Relaxed crystal structures

La8Ta6WSiO32 (P1), relaxed in r2SCANh:
{"group": "P1", "cell": {"a": 7.568, "b": 11.024, "c": 7.875, "alpha": 89.68, "beta": 102.49, "gamma": 90.55}, "sites": [["La", "1a", 0.1552, 0.1138, 0.4024], ["La", "1a", 0.1619, 0.6067, 0.4056], ["La", "1a", 0.8769, 0.3602, 0.1015], ["La", "1a", 0.8438, 0.8622, 0.1014], ["La", "1a", 0.8291, 0.3824, 0.5939], ["La", "1a", 0.8384, 0.8811, 0.5926], ["La", "1a", 0.1731, 0.1307, 0.9102], ["La", "1a", 0.163, 0.6254, 0.9147], ["Si", "1a", 0.3384, 0.3617, 0.1642], ["Ta", "1a", 0.3287, 0.8652, 0.1987], ["Ta", "1a", 0.6689, 0.126, 0.3053], ["Ta", "1a", 0.6596, 0.6102, 0.2905], ["Ta", "1a", 0.6771, 0.1303, 0.81], ["Ta", "1a", 0.6744, 0.6298, 0.7985], ["W", "1a", 0.3382, 0.3829, 0.7019], ["Ta", "1a", 0.3297, 0.879, 0.6973], ["O", "1a", 0.156, 0.2584, 0.1718], ["O", "1a", 0.1158, 0.7508, 0.1712], ["O", "1a", 0.8774, 0.0072, 0.3367], ["O", "1a", 0.8777, 0.5041, 0.3328], ["O", "1a", 0.8963, 0.2385, 0.8308], ["O", "1a", 0.8878, 0.7382, 0.836], ["O", "1a", 0.1185, 0.4801, 0.6777], ["O", "1a", 0.1175, 0.9877, 0.6694], ["O", "1a", 0.1844, 0.4781, 0.1501], ["O", "1a", 0.1505, 0.9905, 0.1414], ["O", "1a", 0.8645, 0.2435, 0.3674], ["O", "1a", 0.8321, 0.7433, 0.3626], ["O", "1a", 0.8368, -0.0007, 0.8586], ["O", "1a", 0.8442, 0.502, 0.8674], ["O", "1a", 0.1891, 0.249, 0.6465], ["O", "1a", 0.1679, 0.7459, 0.6435], ["O", "1a", 0.3353, 0.3345, 0.9532], ["O", "1a", 0.3312, 0.8342, 0.9546], ["O", "1a", 0.6631, 0.0975, 0.5505], ["O", "1a", 0.6691, 0.5824, 0.557], ["O", "1a", 0.6883, 0.164, 0.0552], ["O", "1a", 0.6689, 0.6618, 0.0535], ["O", "1a", 0.3495, 0.4228, 0.4858], ["O", "1a", 0.3298, 0.9134, 0.4526], ["O", "1a", 0.4521, 0.0404, 0.7926], ["O", "1a", 0.4479, 0.5382, 0.799], ["O", "1a", 0.56, 0.2978, 0.7345], ["O", "1a", 0.5558, 0.7906, 0.7185], ["O", "1a", 0.5229, 0.4612, 0.2144], ["O", "1a", 0.5375, 0.9722, 0.2152], ["O", "1a", 0.4755, 0.2418, 0.2737], ["O", "1a", 0.4495, 0.7111, 0.2944]]}

La7ThTa7SiO32 (P1), relaxed in r2SCANh:
{"group": "P1", "cell": {"a": 9.368, "b": 11.056, "c": 9.533, "alpha": 54.49, "beta": 78.52, "gamma": 54.21}, "sites": [["La", "1a", 0.1552, 0.835, 0.4024], ["La", "1a", 0.1646, 0.3313, 0.3978], ["Th", "1a", 0.8759, 0.3768, 0.1006], ["La", "1a", 0.8511, 0.8958, 0.085], ["La", "1a", 0.843, 0.6678, 0.59], ["La", "1a", 0.8376, 0.1768, 0.5842], ["La", "1a", 0.17, 0.5963, 0.907], ["La", "1a", 0.173, 0.098, 0.9034], ["Si", "1a", 0.3303, 0.1081, 0.1944], ["Ta", "1a", 0.3343, 0.606, 0.1965], ["Ta", "1a", 0.6621, 0.6546, 0.2884], ["Ta", "1a", 0.6596, 0.1399, 0.2867], ["Ta", "1a", 0.6699, 0.4049, 0.7935], ["Ta", "1a", 0.6723, 0.9029, 0.7909], ["Ta", "1a", 0.3332, 0.3618, 0.7088], ["Ta", "1a", 0.3323, 0.8762, 0.6816], ["O", "1a", 0.1424, 0.1089, 0.1711], ["O", "1a", 0.1224, 0.6153, 0.1612], ["O", "1a", 0.8824, 0.4112, 0.3151], ["O", "1a", 0.8745, 0.9098, 0.3209], ["O", "1a", 0.894, 0.3782, 0.8422], ["O", "1a", 0.8897, 0.885, 0.8218], ["O", "1a", 0.1167, 0.1028, 0.6585], ["O", "1a", 0.1166, 0.5993, 0.6667], ["O", "1a", 0.1691, 0.3319, 0.1347], ["O", "1a", 0.1576, 0.8511, 0.1337], ["O", "1a", 0.8501, 0.6438, 0.3557], ["O", "1a", 0.844, 0.1517, 0.3491], ["O", "1a", 0.8366, 0.1631, 0.8529], ["O", "1a", 0.8346, 0.6504, 0.8678], ["O", "1a", 0.1691, 0.3499, 0.6376], ["O", "1a", 0.1697, 0.8481, 0.636], ["O", "1a", 0.3334, 0.1984, 0.9549], ["O", "1a", 0.3355, 0.6997, 0.9448], ["O", "1a", 0.6691, 0.4887, 0.5423], ["O", "1a", 0.6784, 0.9742, 0.5463], ["O", "1a", 0.6706, 0.3141, 0.0462], ["O", "1a", 0.6713, 0.8149, 0.0407], ["O", "1a", 0.327, 0.0269, 0.4329], ["O", "1a", 0.3319, 0.5301, 0.4472], ["O", "1a", 0.4492, 0.4319, 0.7836], ["O", "1a", 0.4456, 0.9389, 0.7706], ["O", "1a", 0.5624, 0.6623, 0.7081], ["O", "1a", 0.5577, 0.1616, 0.7116], ["O", "1a", 0.5198, 0.1023, 0.211], ["O", "1a", 0.5492, 0.5918, 0.2071], ["O", "1a", 0.464, 0.8721, 0.2673], ["O", "1a", 0.4542, 0.3433, 0.2912]]}

NaLa7Ta7IO32 (P1), relaxed in r2SCANh:
{"group": "P1", "cell": {"a": 9.529, "b": 11.155, "c": 9.558, "alpha": 54.33, "beta": 77.7, "gamma": 53.66}, "sites": [["La", "1a", 0.1552, 0.835, 0.4024], ["La", "1a", 0.1656, 0.3359, 0.4026], ["Na", "1a", 0.859, 0.3869, 0.0939], ["La", "1a", 0.854, 0.8898, 0.0927], ["La", "1a", 0.8554, 0.6565, 0.6023], ["La", "1a", 0.8609, 0.1609, 0.5889], ["La", "1a", 0.1626, 0.6081, 0.8947], ["La", "1a", 0.1622, 0.1042, 0.8995], ["I", "1a", 0.3511, 0.0874, 0.2038], ["Ta", "1a", 0.3443, 0.5998, 0.196], ["Ta", "1a", 0.696, 0.6162, 0.2979], ["Ta", "1a", 0.6839, 0.1305, 0.3009], ["Ta", "1a", 0.6821, 0.3898, 0.8011], ["Ta", "1a", 0.6851, 0.8827, 0.8039], ["Ta", "1a", 0.3495, 0.3639, 0.693], ["Ta", "1a", 0.3482, 0.8563, 0.7025], ["O", "1a", 0.1432, 0.1163, 0.1791], ["O", "1a", 0.1306, 0.612, 0.1631], ["O", "1a", 0.8944, 0.4021, 0.3199], ["O", "1a", 0.8864, 0.8988, 0.3289], ["O", "1a", 0.8885, 0.3757, 0.8288], ["O", "1a", 0.8895, 0.8839, 0.8248], ["O", "1a", 0.132, 0.0963, 0.6614], ["O", "1a", 0.125, 0.5975, 0.6653], ["O", "1a", 0.2264, 0.3216, 0.1399], ["O", "1a", 0.1693, 0.844, 0.1362], ["O", "1a", 0.8579, 0.6318, 0.3658], ["O", "1a", 0.8513, 0.1358, 0.3585], ["O", "1a", 0.8465, 0.1501, 0.8537], ["O", "1a", 0.8519, 0.645, 0.8697], ["O", "1a", 0.1796, 0.3437, 0.6462], ["O", "1a", 0.1742, 0.8548, 0.6323], ["O", "1a", 0.3485, 0.1725, 0.9647], ["O", "1a", 0.3421, 0.6918, 0.944], ["O", "1a", 0.6783, 0.4705, 0.5443], ["O", "1a", 0.6802, 0.9662, 0.5524], ["O", "1a", 0.6682, 0.288, 0.0481], ["O", "1a", 0.6779, 0.8069, 0.0514], ["O", "1a", 0.3403, 0.0276, 0.4372], ["O", "1a", 0.3353, 0.5247, 0.4471], ["O", "1a", 0.4537, 0.4235, 0.7801], ["O", "1a", 0.4596, 0.9172, 0.7839], ["O", "1a", 0.5586, 0.6578, 0.7017], ["O", "1a", 0.5601, 0.1555, 0.7125], ["O", "1a", 0.5697, 0.0409, 0.2273], ["O", "1a", 0.5467, 0.5902, 0.2116], ["O", "1a", 0.4609, 0.8438, 0.2915], ["O", "1a", 0.4651, 0.3375, 0.2927]]}

CaLa7Ta7SeO32 (P1), relaxed in r2SCANh:
{"group": "P1", "cell": {"a": 9.46, "b": 11.087, "c": 9.528, "alpha": 54.46, "beta": 77.78, "gamma": 53.57}, "sites": [["La", "1a", 0.1552, 0.835, 0.4024], ["La", "1a", 0.1634, 0.3302, 0.4016], ["Ca", "1a", 0.8521, 0.3795, 0.0989], ["La", "1a", 0.8446, 0.8901, 0.0927], ["La", "1a", 0.8545, 0.6505, 0.6029], ["La", "1a", 0.8552, 0.1579, 0.592], ["La", "1a", 0.1705, 0.5959, 0.9023], ["La", "1a", 0.1753, 0.0936, 0.9068], ["Se", "1a", 0.3464, 0.0915, 0.197], ["Ta", "1a", 0.3389, 0.6, 0.1923], ["Ta", "1a", 0.6826, 0.623, 0.2988], ["Ta", "1a", 0.6744, 0.1255, 0.3022], ["Ta", "1a", 0.6793, 0.3877, 0.8036], ["Ta", "1a", 0.6822, 0.8803, 0.8052], ["Ta", "1a", 0.3454, 0.3629, 0.6951], ["Ta", "1a", 0.3425, 0.8651, 0.6891], ["O", "1a", 0.1461, 0.1144, 0.1815], ["O", "1a", 0.1257, 0.6106, 0.1645], ["O", "1a", 0.8881, 0.4018, 0.318], ["O", "1a", 0.8825, 0.8958, 0.3288], ["O", "1a", 0.892, 0.366, 0.8429], ["O", "1a", 0.8902, 0.8753, 0.8276], ["O", "1a", 0.1253, 0.0973, 0.6627], ["O", "1a", 0.1217, 0.5963, 0.6678], ["O", "1a", 0.2219, 0.3123, 0.1438], ["O", "1a", 0.1681, 0.842, 0.139], ["O", "1a", 0.8547, 0.6286, 0.3661], ["O", "1a", 0.8452, 0.1359, 0.3573], ["O", "1a", 0.8411, 0.1474, 0.8567], ["O", "1a", 0.844, 0.6357, 0.8771], ["O", "1a", 0.1759, 0.3432, 0.6467], ["O", "1a", 0.17, 0.852, 0.635], ["O", "1a", 0.3463, 0.1713, 0.9697], ["O", "1a", 0.3399, 0.6899, 0.9458], ["O", "1a", 0.6732, 0.4717, 0.5474], ["O", "1a", 0.6803, 0.9601, 0.5556], ["O", "1a", 0.6669, 0.2936, 0.052], ["O", "1a", 0.6729, 0.8049, 0.0515], ["O", "1a", 0.3388, 0.0208, 0.4392], ["O", "1a", 0.3371, 0.5216, 0.4509], ["O", "1a", 0.4521, 0.42, 0.7876], ["O", "1a", 0.4533, 0.92, 0.7839], ["O", "1a", 0.5618, 0.6525, 0.7084], ["O", "1a", 0.5605, 0.1505, 0.717], ["O", "1a", 0.5565, 0.0464, 0.2268], ["O", "1a", 0.5515, 0.58, 0.2116], ["O", "1a", 0.4572, 0.8519, 0.2837], ["O", "1a", 0.458, 0.3329, 0.2966]]}

La8Ta7SiO31F (P1), relaxed in r2SCANh:
{"group": "P1", "cell": {"a": 9.345, "b": 11.041, "c": 9.652, "alpha": 54.78, "beta": 78.8, "gamma": 54.12}, "sites": [["La", "1a", 0.1552, 0.835, 0.4024], ["La", "1a", 0.1676, 0.3189, 0.4031], ["La", "1a", 0.8749, 0.3699, 0.1009], ["La", "1a", 0.8569, 0.8847, 0.0899], ["La", "1a", 0.8456, 0.6581, 0.5924], ["La", "1a", 0.8449, 0.1639, 0.5856], ["La", "1a", 0.1684, 0.5807, 0.9108], ["La", "1a", 0.1709, 0.0899, 0.9062], ["Si", "1a", 0.3425, 0.1061, 0.1608], ["Ta", "1a", 0.339, 0.5887, 0.2134], ["Ta", "1a", 0.674, 0.6414, 0.2907], ["Ta", "1a", 0.6681, 0.1277, 0.2877], ["Ta", "1a", 0.678, 0.3912, 0.7942], ["Ta", "1a", 0.6831, 0.8879, 0.7929], ["Ta", "1a", 0.3401, 0.3548, 0.7023], ["Ta", "1a", 0.343, 0.8396, 0.7266], ["O", "1a", 0.1576, 0.0944, 0.1682], ["O", "1a", 0.1297, 0.5996, 0.1674], ["O", "1a", 0.8874, 0.3963, 0.3288], ["O", "1a", 0.8821, 0.8927, 0.3296], ["O", "1a", 0.8972, 0.369, 0.8359], ["O", "1a", 0.8978, 0.8731, 0.8275], ["O", "1a", 0.1266, 0.0832, 0.6699], ["O", "1a", 0.1232, 0.5886, 0.6661], ["O", "1a", 0.1929, 0.305, 0.1479], ["O", "1a", 0.1595, 0.8387, 0.1391], ["O", "1a", 0.8612, 0.6299, 0.3609], ["O", "1a", 0.8533, 0.1297, 0.3581], ["O", "1a", 0.8437, 0.1498, 0.8523], ["O", "1a", 0.8542, 0.6396, 0.8649], ["O", "1a", 0.1783, 0.3351, 0.6402], ["O", "1a", 0.1819, 0.8339, 0.6417], ["O", "1a", 0.3426, 0.1863, 0.9487], ["O", "1a", 0.3421, 0.6773, 0.9589], ["O", "1a", 0.6705, 0.4829, 0.5452], ["O", "1a", 0.6787, 0.9626, 0.552], ["O", "1a", 0.6788, 0.292, 0.0502], ["O", "1a", 0.687, 0.7946, 0.0483], ["F", "1a", 0.3523, 0.0055, 0.475], ["O", "1a", 0.337, 0.5194, 0.4514], ["O", "1a", 0.4552, 0.4171, 0.7872], ["O", "1a", 0.4588, 0.9109, 0.7964], ["O", "1a", 0.5663, 0.6497, 0.7187], ["O", "1a", 0.5649, 0.151, 0.7106], ["O", "1a", 0.5301, 0.0876, 0.2091], ["O", "1a", 0.5475, 0.5854, 0.2129], ["O", "1a", 0.4764, 0.8648, 0.2689], ["O", "1a", 0.4646, 0.3286, 0.2989]]}

La8Ta6SiTeO32 (P1), relaxed in r2SCANh:
{"group": "P1", "cell": {"a": 9.417, "b": 11.092, "c": 9.542, "alpha": 54.44, "beta": 78.36, "gamma": 53.73}, "sites": [["La", "1a", 0.1552, 0.835, 0.4024], ["La", "1a", 0.1505, 0.3387, 0.3958], ["La", "1a", 0.8566, 0.3908, 0.0935], ["La", "1a", 0.8328, 0.9045, 0.0811], ["La", "1a", 0.837, 0.6646, 0.5903], ["La", "1a", 0.8343, 0.178, 0.5861], ["La", "1a", 0.159, 0.5999, 0.9041], ["La", "1a", 0.1716, 0.1016, 0.907], ["Si", "1a", 0.32, 0.109, 0.204], ["Ta", "1a", 0.3192, 0.6158, 0.1918], ["Ta", "1a", 0.6548, 0.6547, 0.2886], ["Te", "1a", 0.6502, 0.1409, 0.2883], ["Ta", "1a", 0.6604, 0.4068, 0.7925], ["Ta", "1a", 0.6642, 0.9054, 0.7893], ["Ta", "1a", 0.325, 0.3653, 0.7078], ["Ta", "1a", 0.323, 0.8795, 0.6842], ["O", "1a", 0.137, 0.111, 0.1758], ["O", "1a", 0.1112, 0.6229, 0.1589], ["O", "1a", 0.8702, 0.414, 0.322], ["O", "1a", 0.8631, 0.9229, 0.3155], ["O", "1a", 0.8834, 0.3775, 0.835], ["O", "1a", 0.8789, 0.89, 0.8192], ["O", "1a", 0.1104, 0.1069, 0.6614], ["O", "1a", 0.1063, 0.6081, 0.6575], ["O", "1a", 0.1723, 0.3335, 0.1376], ["O", "1a", 0.1461, 0.8588, 0.1293], ["O", "1a", 0.8412, 0.6487, 0.352], ["O", "1a", 0.8117, 0.1591, 0.3537], ["O", "1a", 0.8198, 0.1659, 0.8491], ["O", "1a", 0.8315, 0.6604, 0.8534], ["O", "1a", 0.1585, 0.3562, 0.6368], ["O", "1a", 0.1551, 0.8624, 0.628], ["O", "1a", 0.3271, 0.2048, 0.9513], ["O", "1a", 0.3234, 0.7055, 0.9404], ["O", "1a", 0.655, 0.4964, 0.5404], ["O", "1a", 0.6591, 0.9809, 0.5353], ["O", "1a", 0.6597, 0.3048, 0.0496], ["O", "1a", 0.6632, 0.8165, 0.0364], ["O", "1a", 0.3235, 0.0288, 0.4343], ["O", "1a", 0.3223, 0.5326, 0.4404], ["O", "1a", 0.4342, 0.4444, 0.7732], ["O", "1a", 0.4398, 0.939, 0.7714], ["O", "1a", 0.5533, 0.662, 0.7141], ["O", "1a", 0.5473, 0.1671, 0.7047], ["O", "1a", 0.5288, 0.0919, 0.2101], ["O", "1a", 0.5313, 0.6048, 0.2027], ["O", "1a", 0.4588, 0.8771, 0.2655], ["O", "1a", 0.4388, 0.3464, 0.2747]]}

La7ThTa7SiO32 (P1), relaxed in PBEsol:
{"group": "P1", "cell": {"a": 9.333, "b": 10.989, "c": 9.495, "alpha": 54.59, "beta": 78.35, "gamma": 54.25}, "sites": [["La", "1a", 0.1552, 0.835, 0.4024], ["La", "1a", 0.1648, 0.33, 0.3985], ["Th", "1a", 0.8752, 0.3756, 0.1024], ["La", "1a", 0.8547, 0.8913, 0.0882], ["La", "1a", 0.8482, 0.6636, 0.5929], ["La", "1a", 0.8436, 0.1711, 0.5878], ["La", "1a", 0.1697, 0.5961, 0.9072], ["La", "1a", 0.1723, 0.0981, 0.9037], ["Si", "1a", 0.3313, 0.1058, 0.1957], ["Ta", "1a", 0.3371, 0.6027, 0.1982], ["Ta", "1a", 0.664, 0.6501, 0.291], ["Ta", "1a", 0.6618, 0.1366, 0.2889], ["Ta", "1a", 0.6722, 0.4023, 0.7955], ["Ta", "1a", 0.6742, 0.9007, 0.793], ["Ta", "1a", 0.3357, 0.3603, 0.7096], ["Ta", "1a", 0.3344, 0.8739, 0.6838], ["O", "1a", 0.1413, 0.1077, 0.1712], ["O", "1a", 0.124, 0.6124, 0.1622], ["O", "1a", 0.8863, 0.4049, 0.3196], ["O", "1a", 0.8785, 0.9044, 0.3236], ["O", "1a", 0.8963, 0.3767, 0.8442], ["O", "1a", 0.8926, 0.8828, 0.8254], ["O", "1a", 0.1186, 0.1031, 0.6596], ["O", "1a", 0.1185, 0.6, 0.6664], ["O", "1a", 0.1694, 0.332, 0.1352], ["O", "1a", 0.1594, 0.8496, 0.1345], ["O", "1a", 0.8528, 0.6402, 0.3583], ["O", "1a", 0.8478, 0.1475, 0.3521], ["O", "1a", 0.8416, 0.1581, 0.8563], ["O", "1a", 0.8396, 0.6463, 0.8697], ["O", "1a", 0.1686, 0.3501, 0.6377], ["O", "1a", 0.1675, 0.849, 0.6364], ["O", "1a", 0.3352, 0.1946, 0.9557], ["O", "1a", 0.3378, 0.6955, 0.9447], ["O", "1a", 0.6701, 0.4826, 0.5449], ["O", "1a", 0.6805, 0.969, 0.5488], ["O", "1a", 0.6726, 0.3139, 0.0489], ["O", "1a", 0.6738, 0.8131, 0.0435], ["O", "1a", 0.3282, 0.0266, 0.4332], ["O", "1a", 0.3356, 0.53, 0.4478], ["O", "1a", 0.4503, 0.4281, 0.7901], ["O", "1a", 0.447, 0.9346, 0.7771], ["O", "1a", 0.5656, 0.6616, 0.7057], ["O", "1a", 0.5609, 0.1612, 0.709], ["O", "1a", 0.5238, 0.0985, 0.2104], ["O", "1a", 0.556, 0.5862, 0.2036], ["O", "1a", 0.4633, 0.8674, 0.271], ["O", "1a", 0.4546, 0.3384, 0.2968]]}

La7NiThTa7O32 (P1), relaxed in r2SCANh:
{"group": "P1", "cell": {"a": 9.348, "b": 11.088, "c": 9.531, "alpha": 54.45, "beta": 78.33, "gamma": 54.37}, "sites": [["La", "1a", 0.1552, 0.835, 0.4024], ["La", "1a", 0.1619, 0.3264, 0.3999], ["Th", "1a", 0.8556, 0.3867, 0.0997], ["La", "1a", 0.8403, 0.8967, 0.0892], ["La", "1a", 0.8305, 0.6757, 0.5886], ["La", "1a", 0.8304, 0.1759, 0.5873], ["La", "1a", 0.1569, 0.6015, 0.9045], ["La", "1a", 0.1579, 0.1044, 0.9031], ["Ni", "1a", 0.3168, 0.1079, 0.1942], ["Ta", "1a", 0.3263, 0.6047, 0.1979], ["Ta", "1a", 0.6524, 0.6516, 0.2898], ["Ta", "1a", 0.6524, 0.1419, 0.2868], ["Ta", "1a", 0.6613, 0.4063, 0.7931], ["Ta", "1a", 0.6614, 0.9064, 0.7922], ["Ta", "1a", 0.3231, 0.3662, 0.706], ["Ta", "1a", 0.3227, 0.8744, 0.687], ["O", "1a", 0.1173, 0.1194, 0.1674], ["O", "1a", 0.113, 0.6156, 0.1644], ["O", "1a", 0.8771, 0.4115, 0.3175], ["O", "1a", 0.8702, 0.9142, 0.3206], ["O", "1a", 0.8801, 0.3869, 0.8378], ["O", "1a", 0.8792, 0.8871, 0.8258], ["O", "1a", 0.1087, 0.1019, 0.6617], ["O", "1a", 0.1083, 0.6016, 0.6646], ["O", "1a", 0.154, 0.341, 0.1301], ["O", "1a", 0.1558, 0.848, 0.1343], ["O", "1a", 0.8294, 0.6535, 0.3565], ["O", "1a", 0.8306, 0.159, 0.3496], ["O", "1a", 0.8288, 0.1634, 0.8587], ["O", "1a", 0.8243, 0.6552, 0.8674], ["O", "1a", 0.1606, 0.3524, 0.635], ["O", "1a", 0.1565, 0.8517, 0.6366], ["O", "1a", 0.3185, 0.201, 0.9515], ["O", "1a", 0.3262, 0.6996, 0.9433], ["O", "1a", 0.6623, 0.482, 0.5456], ["O", "1a", 0.6696, 0.9776, 0.5479], ["O", "1a", 0.6603, 0.3196, 0.0461], ["O", "1a", 0.6595, 0.8163, 0.0431], ["O", "1a", 0.3131, 0.0313, 0.4342], ["O", "1a", 0.3271, 0.5297, 0.4478], ["O", "1a", 0.4393, 0.4325, 0.7859], ["O", "1a", 0.4367, 0.9382, 0.7725], ["O", "1a", 0.5491, 0.6663, 0.704], ["O", "1a", 0.5477, 0.1632, 0.7134], ["O", "1a", 0.5244, 0.0941, 0.2131], ["O", "1a", 0.5493, 0.5809, 0.2053], ["O", "1a", 0.4409, 0.8554, 0.2745], ["O", "1a", 0.4424, 0.3437, 0.2907]]}

LiLa7Ta7IO32 (P1), relaxed in r2SCANh:
{"group": "P1", "cell": {"a": 9.601, "b": 11.174, "c": 9.554, "alpha": 54.22, "beta": 77.39, "gamma": 52.97}, "sites": [["La", "1a", 0.1552, 0.835, 0.4024], ["La", "1a", 0.1701, 0.3355, 0.4051], ["Li", "1a", 0.9417, 0.385, 0.1051], ["La", "1a", 0.8529, 0.889, 0.0918], ["La", "1a", 0.8667, 0.6443, 0.6075], ["La", "1a", 0.8719, 0.1534, 0.5884], ["La", "1a", 0.1793, 0.6015, 0.8969], ["La", "1a", 0.1781, 0.0937, 0.9028], ["I", "1a", 0.3535, 0.0854, 0.2057], ["Ta", "1a", 0.3483, 0.5975, 0.1979], ["Ta", "1a", 0.7009, 0.6114, 0.2969], ["Ta", "1a", 0.6901, 0.124, 0.3024], ["Ta", "1a", 0.6917, 0.3814, 0.8028], ["Ta", "1a", 0.6942, 0.873, 0.8058], ["Ta", "1a", 0.3554, 0.3605, 0.6953], ["Ta", "1a", 0.3568, 0.8522, 0.7035], ["O", "1a", 0.1409, 0.1237, 0.1796], ["O", "1a", 0.1347, 0.6119, 0.1628], ["O", "1a", 0.9008, 0.3998, 0.3104], ["O", "1a", 0.8909, 0.8896, 0.3318], ["O", "1a", 0.8979, 0.3637, 0.8275], ["O", "1a", 0.8961, 0.8748, 0.8229], ["O", "1a", 0.1372, 0.0958, 0.6612], ["O", "1a", 0.129, 0.596, 0.669], ["O", "1a", 0.2213, 0.3237, 0.1402], ["O", "1a", 0.1716, 0.8437, 0.1371], ["O", "1a", 0.8625, 0.6247, 0.3674], ["O", "1a", 0.858, 0.1239, 0.3636], ["O", "1a", 0.8499, 0.1421, 0.8516], ["O", "1a", 0.8571, 0.6287, 0.882], ["O", "1a", 0.1827, 0.3441, 0.6476], ["O", "1a", 0.1813, 0.8539, 0.632], ["O", "1a", 0.3507, 0.1727, 0.9659], ["O", "1a", 0.3484, 0.6893, 0.9453], ["O", "1a", 0.6868, 0.4641, 0.5433], ["O", "1a", 0.6869, 0.9559, 0.5562], ["O", "1a", 0.6727, 0.2751, 0.0488], ["O", "1a", 0.6806, 0.8052, 0.0513], ["O", "1a", 0.3453, 0.026, 0.4384], ["O", "1a", 0.3381, 0.5213, 0.4482], ["O", "1a", 0.4587, 0.4229, 0.776], ["O", "1a", 0.4646, 0.9144, 0.784], ["O", "1a", 0.5655, 0.6522, 0.7016], ["O", "1a", 0.5641, 0.1482, 0.7172], ["O", "1a", 0.5706, 0.0385, 0.2283], ["O", "1a", 0.5459, 0.5915, 0.2144], ["O", "1a", 0.4598, 0.8435, 0.2891], ["O", "1a", 0.4695, 0.3336, 0.2929]]}

La8Ta7PO32 (P1), relaxed in r2SCANh:
{"group": "P1", "cell": {"a": 9.325, "b": 11.008, "c": 9.657, "alpha": 54.94, "beta": 78.91, "gamma": 54.13}, "sites": [["La", "1a", 0.1552, 0.835, 0.4024], ["La", "1a", 0.1744, 0.316, 0.404], ["La", "1a", 0.8708, 0.3741, 0.0961], ["La", "1a", 0.8553, 0.8876, 0.0895], ["La", "1a", 0.8464, 0.6548, 0.5962], ["La", "1a", 0.845, 0.1647, 0.587], ["La", "1a", 0.1714, 0.589, 0.9041], ["La", "1a", 0.1764, 0.0849, 0.9048], ["P", "1a", 0.3461, 0.1085, 0.1537], ["Ta", "1a", 0.3364, 0.5986, 0.1918], ["Ta", "1a", 0.6782, 0.6404, 0.2911], ["Ta", "1a", 0.669, 0.1271, 0.2909], ["Ta", "1a", 0.6779, 0.3915, 0.7963], ["Ta", "1a", 0.6828, 0.8886, 0.7944], ["Ta", "1a", 0.3398, 0.3661, 0.6876], ["Ta", "1a", 0.3428, 0.8648, 0.6921], ["O", "1a", 0.1674, 0.0956, 0.1694], ["O", "1a", 0.1271, 0.6005, 0.1647], ["O", "1a", 0.8869, 0.4023, 0.3231], ["O", "1a", 0.8795, 0.8928, 0.3319], ["O", "1a", 0.9025, 0.3629, 0.8414], ["O", "1a", 0.8975, 0.8761, 0.8264], ["O", "1a", 0.1207, 0.0914, 0.6686], ["O", "1a", 0.1218, 0.592, 0.6657], ["O", "1a", 0.2059, 0.2989, 0.1402], ["O", "1a", 0.1565, 0.8404, 0.1412], ["O", "1a", 0.8617, 0.6322, 0.3621], ["O", "1a", 0.8512, 0.133, 0.3553], ["O", "1a", 0.8429, 0.1506, 0.8508], ["O", "1a", 0.8551, 0.6392, 0.8671], ["O", "1a", 0.1793, 0.3347, 0.643], ["O", "1a", 0.1806, 0.8362, 0.6395], ["O", "1a", 0.3463, 0.1784, 0.9564], ["O", "1a", 0.3401, 0.6821, 0.9578], ["O", "1a", 0.6701, 0.4891, 0.5449], ["O", "1a", 0.6804, 0.9635, 0.5531], ["O", "1a", 0.6807, 0.2873, 0.0528], ["O", "1a", 0.6884, 0.7946, 0.0497], ["O", "1a", 0.3538, 0.0115, 0.4723], ["O", "1a", 0.3358, 0.521, 0.4515], ["O", "1a", 0.4555, 0.4169, 0.7877], ["O", "1a", 0.4586, 0.9128, 0.7988], ["O", "1a", 0.5734, 0.6401, 0.733], ["O", "1a", 0.5652, 0.1502, 0.7142], ["O", "1a", 0.5276, 0.0888, 0.2008], ["O", "1a", 0.5455, 0.5871, 0.2187], ["O", "1a", 0.4753, 0.8769, 0.2614], ["O", "1a", 0.4636, 0.3303, 0.2977]]}

LiLa7Ta7IO32 (P1), relaxed in r2SCANh:
{"group": "P1", "cell": {"a": 9.334, "b": 11.216, "c": 9.555, "alpha": 54.01, "beta": 78.75, "gamma": 55.25}, "sites": [["La", "1a", 0.1552, 0.835, 0.4024], ["Li", "1a", 0.063, 0.4536, 0.3825], ["La", "1a", 0.8386, 0.4155, 0.0901], ["La", "1a", 0.8476, 0.9093, 0.0873], ["La", "1a", 0.8154, 0.6965, 0.5892], ["La", "1a", 0.8081, 0.2087, 0.584], ["La", "1a", 0.1355, 0.6275, 0.8984], ["La", "1a", 0.1301, 0.1316, 0.8794], ["I", "1a", 0.3234, 0.1122, 0.1938], ["Ta", "1a", 0.3205, 0.6168, 0.1896], ["Ta", "1a", 0.6725, 0.6485, 0.2896], ["Ta", "1a", 0.6627, 0.1561, 0.2976], ["Ta", "1a", 0.6492, 0.4258, 0.7934], ["Ta", "1a", 0.6529, 0.9237, 0.7923], ["Ta", "1a", 0.3147, 0.3848, 0.6838], ["Ta", "1a", 0.3156, 0.8873, 0.6883], ["O", "1a", 0.1169, 0.1255, 0.1716], ["O", "1a", 0.1123, 0.6235, 0.1691], ["O", "1a", 0.8762, 0.4384, 0.3198], ["O", "1a", 0.8652, 0.9327, 0.3198], ["O", "1a", 0.8756, 0.4055, 0.8286], ["O", "1a", 0.8724, 0.9127, 0.8169], ["O", "1a", 0.1031, 0.0877, 0.674], ["O", "1a", 0.1073, 0.6025, 0.6657], ["O", "1a", 0.1704, 0.3445, 0.1213], ["O", "1a", 0.1537, 0.8595, 0.1282], ["O", "1a", 0.8233, 0.6806, 0.3544], ["O", "1a", 0.8316, 0.1663, 0.3606], ["O", "1a", 0.8234, 0.1862, 0.851], ["O", "1a", 0.8273, 0.6786, 0.8641], ["O", "1a", 0.1612, 0.3604, 0.6228], ["O", "1a", 0.1749, 0.8409, 0.6345], ["O", "1a", 0.3218, 0.1926, 0.9541], ["O", "1a", 0.3228, 0.7078, 0.9419], ["O", "1a", 0.6508, 0.5088, 0.5388], ["O", "1a", 0.6593, 0.9931, 0.5454], ["O", "1a", 0.6626, 0.3227, 0.0472], ["O", "1a", 0.659, 0.8328, 0.0429], ["O", "1a", 0.3241, 0.0316, 0.4311], ["O", "1a", 0.3262, 0.5415, 0.4457], ["O", "1a", 0.4399, 0.4348, 0.7847], ["O", "1a", 0.4406, 0.9345, 0.7823], ["O", "1a", 0.5477, 0.6733, 0.7142], ["O", "1a", 0.5425, 0.1754, 0.7121], ["O", "1a", 0.5341, 0.0893, 0.2084], ["O", "1a", 0.5425, 0.5993, 0.2077], ["O", "1a", 0.438, 0.8734, 0.2748], ["O", "1a", 0.4586, 0.361, 0.2807]]}
